Relaxed structures from a DFT study of CH3I adsorbed on Si-terminated IrSi(011) (axes b < a < c)

They can include metastable forms and reference structures, such as a clean host or a free molecule. Learned potentials proposed many of the starting structures, and made any amorphous part.

A slab (CH3IIr48Si48), relaxed in rev-vdW-DF2 with the first 48 atoms held:
101
Lattice="13.176 0 0 -5.5698 11.9409 0 0 0 25" pbc="T T F"
Si 6.923 2.416 6
Si -0.296 2.818 6
Si 2.237 5.401 6
Si 8.194 5.803 6
Si -2.449 8.386 6
Si 3.507 8.788 6
Si 6.04 11.371 6
Si -1.179 11.774 6
Ir 0.398 0.6 6.788
Ir 4.62 2.107 6.788
Ir 8.888 3.585 6.788
Ir -0.066 5.092 6.788
Ir 4.201 6.571 6.788
Ir 8.423 8.078 6.788
Ir -0.485 9.556 6.788
Ir 3.737 11.063 6.788
Ir 6.696 0.194 7.05
Ir 10.963 1.672 7.05
Ir 2.009 3.179 7.05
Ir 6.277 4.657 7.05
Ir -2.677 6.164 7.05
Ir 1.59 7.643 7.05
Ir 5.812 9.15 7.05
Ir -3.096 10.628 7.05
Si 2.703 0.961 7.837
Si 8.66 1.364 7.837
Si 11.193 3.947 7.837
Si 3.973 4.349 7.837
Si 6.506 6.932 7.837
Si -0.713 7.334 7.837
Si 1.82 9.917 7.837
Si 7.777 10.319 7.837
Si 12.434 0.724 8.916
Si 5.215 1.126 8.916
Si 7.747 3.709 8.916
Si 0.528 4.111 8.916
Si 3.061 6.694 8.916
Si 9.018 7.096 8.916
Si -1.625 9.68 8.916
Si 4.331 10.082 8.916
Ir 10.131 0.415 9.704
Ir 1.222 1.894 9.704
Ir 5.444 3.401 9.704
Ir 9.712 4.879 9.704
Ir 0.758 6.386 9.704
Ir 5.025 7.864 9.704
Ir -3.929 9.371 9.704
Ir 0.339 10.849 9.704
Ir 7.526 1.504 9.914
Ir -1.377 2.975 9.911
Ir 2.84 4.49 9.916
Ir 7.114 5.964 9.913
Ir -1.849 7.476 9.909
Ir 2.429 8.95 9.905
Ir 6.642 10.461 9.913
Ir -2.258 11.933 9.912
Si 3.513 2.274 10.747
Si -1.174 5.259 10.739
Si 4.821 5.639 10.743
Si 7.314 8.246 10.747
Si 0.136 8.622 10.737
Si 2.629 11.229 10.749
Si -4.553 11.609 10.745
Si 9.507 2.653 10.751
Si 0.119 2.153 11.882
Si 6.152 2.508 11.883
Si 8.606 5.139 11.884
Si 1.453 5.498 11.89
Si 3.921 8.13 11.88
Si -3.233 8.477 11.879
Si -0.761 11.112 11.885
Si 5.264 11.47 11.885
Ir 6.855 0.296 12.604
Ir 10.99 1.868 12.601
Ir 2.169 3.285 12.604
Ir 6.301 4.85 12.592
Ir -2.517 6.263 12.583
Ir 1.615 7.836 12.575
Ir 5.972 9.256 12.601
Ir -3.069 10.816 12.589
Ir 4.209 1.359 12.809
Ir 8.383 2.899 12.813
Ir -0.477 4.345 12.793
Ir 3.693 5.882 12.807
Ir 8.009 7.33 12.81
Ir -1 8.856 12.791
Ir 3.325 10.316 12.811
Ir 7.503 11.851 12.809
Si 9.11 0.657 13.413
Si 1.874 1.069 13.415
Si 4.426 3.642 13.41
Si 10.363 4.063 13.426
Si 5.673 7.042 13.414
Si 8.226 9.614 13.415
Si 0.984 10.012 13.417
Si -0.276 6.635 13.455
H 2.538 6.359 15.498
H 1.87 4.679 15.623
C 1.983 5.647 16.121
I -0.011 6.463 16.297
H 2.383 5.567 17.136

A slab (CH3IIr48Si48), relaxed in rev-vdW-DF2 with the first 48 atoms held:
101
Lattice="13.176 0 0 -5.5698 11.9409 0 0 0 25" pbc="T T F"
Si 6.923 2.416 6
Si -0.296 2.818 6
Si 2.237 5.401 6
Si 8.194 5.803 6
Si -2.449 8.386 6
Si 3.507 8.788 6
Si 6.04 11.371 6
Si -1.179 11.774 6
Ir 0.398 0.6 6.788
Ir 4.62 2.107 6.788
Ir 8.888 3.585 6.788
Ir -0.066 5.092 6.788
Ir 4.201 6.571 6.788
Ir 8.423 8.078 6.788
Ir -0.485 9.556 6.788
Ir 3.737 11.063 6.788
Ir 6.696 0.194 7.05
Ir 10.963 1.672 7.05
Ir 2.009 3.179 7.05
Ir 6.277 4.657 7.05
Ir -2.677 6.164 7.05
Ir 1.59 7.643 7.05
Ir 5.812 9.15 7.05
Ir -3.096 10.628 7.05
Si 2.703 0.961 7.837
Si 8.66 1.364 7.837
Si 11.193 3.947 7.837
Si 3.973 4.349 7.837
Si 6.506 6.932 7.837
Si -0.713 7.334 7.837
Si 1.82 9.917 7.837
Si 7.777 10.319 7.837
Si 12.434 0.724 8.916
Si 5.215 1.126 8.916
Si 7.747 3.709 8.916
Si 0.528 4.111 8.916
Si 3.061 6.694 8.916
Si 9.018 7.096 8.916
Si -1.625 9.68 8.916
Si 4.331 10.082 8.916
Ir 10.131 0.415 9.704
Ir 1.222 1.894 9.704
Ir 5.444 3.401 9.704
Ir 9.712 4.879 9.704
Ir 0.758 6.386 9.704
Ir 5.025 7.864 9.704
Ir -3.929 9.371 9.704
Ir 0.339 10.849 9.704
Ir 7.525 1.505 9.913
Ir -1.375 2.978 9.913
Ir 2.837 4.488 9.912
Ir 7.116 5.962 9.909
Ir -1.849 7.476 9.912
Ir 2.427 8.95 9.916
Ir 6.642 10.462 9.905
Ir -2.26 11.934 9.914
Si 9.509 2.651 10.748
Si -1.172 5.259 10.745
Si 4.822 5.637 10.738
Si 7.315 8.246 10.738
Si 0.134 8.623 10.747
Si 2.631 11.231 10.743
Si -4.552 11.607 10.749
Si 3.514 2.274 10.751
Si 0.121 2.156 11.885
Si 6.148 2.508 11.884
Si 8.607 5.131 11.879
Si 1.459 5.495 11.882
Si 3.927 8.118 11.89
Si -3.226 8.485 11.885
Si -0.769 11.113 11.883
Si 5.268 11.468 11.88
Ir 6.86 0.297 12.591
Ir 10.992 1.862 12.602
Ir 2.175 3.286 12.601
Ir 6.299 4.843 12.582
Ir -2.519 6.269 12.589
Ir 1.619 7.831 12.604
Ir 5.977 9.254 12.575
Ir -3.071 10.815 12.604
Ir 4.211 1.359 12.814
Ir 8.385 2.893 12.81
Ir -0.48 4.346 12.81
Ir 3.697 5.88 12.792
Ir 8.007 7.315 12.792
Ir -0.99 8.866 12.809
Ir 3.328 10.31 12.808
Ir 7.502 11.851 12.812
Si 9.112 0.654 13.415
Si 1.873 1.071 13.414
Si 4.429 3.646 13.426
Si 10.363 4.056 13.415
Si -0.266 6.628 13.416
Si 8.216 9.602 13.417
Si 0.988 10.029 13.41
Si 5.688 7.032 13.455
H 4.159 9.423 15.531
H 2.979 8.047 15.579
C 3.77 8.581 16.116
I 5.411 7.184 16.295
H 3.485 8.864 17.133

A slab (CH3IIr48Si48), relaxed in rev-vdW-DF2 with the first 48 atoms held:
101
Lattice="13.176 0 0 -5.5698 11.9409 0 0 0 25" pbc="T T F"
Si 6.923 2.416 6
Si -0.296 2.818 6
Si 2.237 5.401 6
Si 8.194 5.803 6
Si -2.449 8.386 6
Si 3.507 8.788 6
Si 6.04 11.371 6
Si -1.179 11.774 6
Ir 0.398 0.6 6.788
Ir 4.62 2.107 6.788
Ir 8.888 3.585 6.788
Ir -0.066 5.092 6.788
Ir 4.201 6.571 6.788
Ir 8.423 8.078 6.788
Ir -0.485 9.556 6.788
Ir 3.737 11.063 6.788
Ir 6.696 0.194 7.05
Ir 10.963 1.672 7.05
Ir 2.009 3.179 7.05
Ir 6.277 4.657 7.05
Ir -2.677 6.164 7.05
Ir 1.59 7.643 7.05
Ir 5.812 9.15 7.05
Ir -3.096 10.628 7.05
Si 2.703 0.961 7.837
Si 8.66 1.364 7.837
Si 11.193 3.947 7.837
Si 3.973 4.349 7.837
Si 6.506 6.932 7.837
Si -0.713 7.334 7.837
Si 1.82 9.917 7.837
Si 7.777 10.319 7.837
Si 12.434 0.724 8.916
Si 5.215 1.126 8.916
Si 7.747 3.709 8.916
Si 0.528 4.111 8.916
Si 3.061 6.694 8.916
Si 9.018 7.096 8.916
Si -1.625 9.68 8.916
Si 4.331 10.082 8.916
Ir 10.131 0.415 9.704
Ir 1.222 1.894 9.704
Ir 5.444 3.401 9.704
Ir 9.712 4.879 9.704
Ir 0.758 6.386 9.704
Ir 5.025 7.864 9.704
Ir -3.929 9.371 9.704
Ir 0.339 10.849 9.704
Ir 7.525 1.505 9.914
Ir -1.374 2.981 9.911
Ir 2.838 4.49 9.914
Ir 7.108 5.955 9.899
Ir -1.846 7.477 9.912
Ir 2.427 8.95 9.913
Ir 6.644 10.449 9.916
Ir -2.258 11.937 9.914
Si 9.505 2.66 10.741
Si -1.171 5.264 10.747
Si 4.816 5.645 10.741
Si 0.134 8.626 10.75
Si -4.56 11.611 10.743
Si 3.512 2.277 10.752
Si 7.339 8.213 10.81
Si 2.631 11.231 10.751
Si 0.128 2.179 11.88
Si 6.149 2.524 11.878
Si 8.602 5.186 11.867
Si 1.466 5.516 11.883
Si 3.927 8.147 11.877
Si -3.234 8.494 11.882
Si -0.757 11.129 11.881
Si 5.27 11.475 11.878
Ir 6.864 0.317 12.603
Ir 10.991 1.88 12.587
Ir 2.18 3.307 12.61
Ir 6.307 4.869 12.577
Ir -2.506 6.288 12.598
Ir 1.623 7.852 12.604
Ir 5.985 9.272 12.624
Ir -3.068 10.836 12.588
Ir 4.216 1.377 12.82
Ir 8.384 2.921 12.798
Ir -0.47 4.36 12.815
Ir 3.701 5.893 12.812
Ir -0.989 8.883 12.809
Ir 3.331 10.331 12.818
Ir 7.502 11.88 12.813
Ir 8.035 7.363 12.983
Si 9.115 0.68 13.413
Si 1.88 1.091 13.41
Si 4.433 3.662 13.429
Si 10.367 4.069 13.4
Si -0.254 6.646 13.422
Si 5.663 7.064 13.408
Si 8.224 9.678 13.433
Si 0.992 10.042 13.418
I 8.839 6.48 15.565
H 6.329 6.251 16.564
H 6.885 7.97 16.716
C 7.139 6.918 16.873
H 7.461 6.722 17.899

A slab (CH3IIr48Si48), relaxed in rev-vdW-DF2 with the first 48 atoms held:
101
Lattice="13.176 0 0 -5.5698 11.9409 0 0 0 25" pbc="T T F"
Si 6.923 2.416 6
Si -0.296 2.818 6
Si 2.237 5.401 6
Si 8.194 5.803 6
Si -2.449 8.386 6
Si 3.507 8.788 6
Si 6.04 11.371 6
Si -1.179 11.774 6
Ir 0.398 0.6 6.788
Ir 4.62 2.107 6.788
Ir 8.888 3.585 6.788
Ir -0.066 5.092 6.788
Ir 4.201 6.571 6.788
Ir 8.423 8.078 6.788
Ir -0.485 9.556 6.788
Ir 3.737 11.063 6.788
Ir 6.696 0.194 7.05
Ir 10.963 1.672 7.05
Ir 2.009 3.179 7.05
Ir 6.277 4.657 7.05
Ir -2.677 6.164 7.05
Ir 1.59 7.643 7.05
Ir 5.812 9.15 7.05
Ir -3.096 10.628 7.05
Si 2.703 0.961 7.837
Si 8.66 1.364 7.837
Si 11.193 3.947 7.837
Si 3.973 4.349 7.837
Si 6.506 6.932 7.837
Si -0.713 7.334 7.837
Si 1.82 9.917 7.837
Si 7.777 10.319 7.837
Si 12.434 0.724 8.916
Si 5.215 1.126 8.916
Si 7.747 3.709 8.916
Si 0.528 4.111 8.916
Si 3.061 6.694 8.916
Si 9.018 7.096 8.916
Si -1.625 9.68 8.916
Si 4.331 10.082 8.916
Ir 10.131 0.415 9.704
Ir 1.222 1.894 9.704
Ir 5.444 3.401 9.704
Ir 9.712 4.879 9.704
Ir 0.758 6.386 9.704
Ir 5.025 7.864 9.704
Ir -3.929 9.371 9.704
Ir 0.339 10.849 9.704
Ir 7.526 1.504 9.914
Ir -1.377 2.976 9.911
Ir 2.84 4.491 9.916
Ir 7.114 5.963 9.913
Ir -1.849 7.476 9.909
Ir 2.429 8.95 9.905
Ir 6.641 10.461 9.913
Ir -2.258 11.933 9.912
Si 3.513 2.273 10.746
Si -1.174 5.259 10.738
Si 4.821 5.639 10.742
Si 7.314 8.246 10.747
Si 0.136 8.622 10.737
Si 2.629 11.229 10.749
Si -4.553 11.609 10.745
Si 9.507 2.653 10.751
Si 0.119 2.152 11.882
Si 6.152 2.508 11.883
Si 8.605 5.138 11.884
Si 1.452 5.498 11.89
Si 3.921 8.129 11.88
Si -3.233 8.476 11.879
Si -0.761 11.111 11.885
Si 5.264 11.469 11.885
Ir 6.855 0.295 12.604
Ir 10.99 1.867 12.601
Ir 2.168 3.285 12.603
Ir 6.3 4.849 12.592
Ir -2.518 6.263 12.582
Ir 1.614 7.836 12.575
Ir 5.972 9.256 12.601
Ir -3.069 10.816 12.589
Ir 4.208 1.358 12.809
Ir 8.383 2.898 12.813
Ir -0.478 4.344 12.792
Ir 3.692 5.881 12.807
Ir 8.009 7.329 12.809
Ir -1.001 8.856 12.791
Ir 3.324 10.316 12.811
Ir 7.502 11.851 12.809
Si 9.11 0.657 13.413
Si 1.874 1.068 13.415
Si 4.425 3.642 13.41
Si 10.363 4.062 13.426
Si 5.672 7.041 13.414
Si 8.226 9.613 13.415
Si 0.984 10.012 13.417
Si -0.276 6.634 13.455
H 2.538 6.279 15.507
H 1.814 4.621 15.599
C 1.956 5.576 16.114
I -0.011 6.454 16.295
H 2.347 5.464 17.13

A slab (CH3IIr48Si48), relaxed in rev-vdW-DF2 with the first 48 atoms held:
101
Lattice="13.176 0 0 -5.5698 11.9409 0 0 0 25" pbc="T T F"
Si 6.923 2.416 6
Si -0.296 2.818 6
Si 2.237 5.401 6
Si 8.194 5.803 6
Si -2.449 8.386 6
Si 3.507 8.788 6
Si 6.04 11.371 6
Si -1.179 11.774 6
Ir 0.398 0.6 6.788
Ir 4.62 2.107 6.788
Ir 8.888 3.585 6.788
Ir -0.066 5.092 6.788
Ir 4.201 6.571 6.788
Ir 8.423 8.078 6.788
Ir -0.485 9.556 6.788
Ir 3.737 11.063 6.788
Ir 6.696 0.194 7.05
Ir 10.963 1.672 7.05
Ir 2.009 3.179 7.05
Ir 6.277 4.657 7.05
Ir -2.677 6.164 7.05
Ir 1.59 7.643 7.05
Ir 5.812 9.15 7.05
Ir -3.096 10.628 7.05
Si 2.703 0.961 7.837
Si 8.66 1.364 7.837
Si 11.193 3.947 7.837
Si 3.973 4.349 7.837
Si 6.506 6.932 7.837
Si -0.713 7.334 7.837
Si 1.82 9.917 7.837
Si 7.777 10.319 7.837
Si 12.434 0.724 8.916
Si 5.215 1.126 8.916
Si 7.747 3.709 8.916
Si 0.528 4.111 8.916
Si 3.061 6.694 8.916
Si 9.018 7.096 8.916
Si -1.625 9.68 8.916
Si 4.331 10.082 8.916
Ir 10.131 0.415 9.704
Ir 1.222 1.894 9.704
Ir 5.444 3.401 9.704
Ir 9.712 4.879 9.704
Ir 0.758 6.386 9.704
Ir 5.025 7.864 9.704
Ir -3.929 9.371 9.704
Ir 0.339 10.849 9.704
Ir 7.525 1.505 9.913
Ir -1.375 2.978 9.912
Ir 2.839 4.49 9.914
Ir 7.113 5.961 9.911
Ir -1.846 7.476 9.916
Ir 2.428 8.949 9.913
Ir 6.64 10.461 9.909
Ir -2.258 11.935 9.905
Si 3.513 2.274 10.749
Si 9.506 2.654 10.745
Si -1.173 5.259 10.747
Si 7.315 8.244 10.739
Si 0.135 8.625 10.742
Si 2.627 11.231 10.747
Si -4.551 11.608 10.737
Si 4.82 5.638 10.751
Si 0.122 2.156 11.884
Si 6.148 2.514 11.885
Si 8.609 5.138 11.882
Si 1.465 5.493 11.883
Si 3.919 8.124 11.884
Si -3.234 8.483 11.89
Si -0.765 11.114 11.879
Si 5.257 11.462 11.879
Ir 6.856 0.3 12.601
Ir 10.991 1.86 12.589
Ir 2.168 3.281 12.604
Ir 6.303 4.853 12.601
Ir -2.518 6.27 12.604
Ir 1.614 7.835 12.592
Ir 5.972 9.248 12.583
Ir -3.072 10.821 12.575
Ir 4.208 1.36 12.811
Ir 8.386 2.895 12.809
Ir -0.478 4.344 12.809
Ir 3.697 5.884 12.813
Ir 8.012 7.329 12.792
Ir -0.994 8.866 12.807
Ir 3.322 10.315 12.81
Ir 7.489 11.841 12.791
Si 9.109 0.657 13.415
Si 1.867 1.056 13.417
Si 4.423 3.642 13.413
Si 10.364 4.053 13.415
Si -0.261 6.627 13.41
Si 5.677 7.048 13.426
Si 0.986 10.026 13.414
Si 8.214 9.62 13.455
H -2.154 9.39 15.48
H -2.773 7.694 15.647
C -2.685 8.677 16.122
I 8.476 9.44 16.295
H -2.276 8.629 17.135
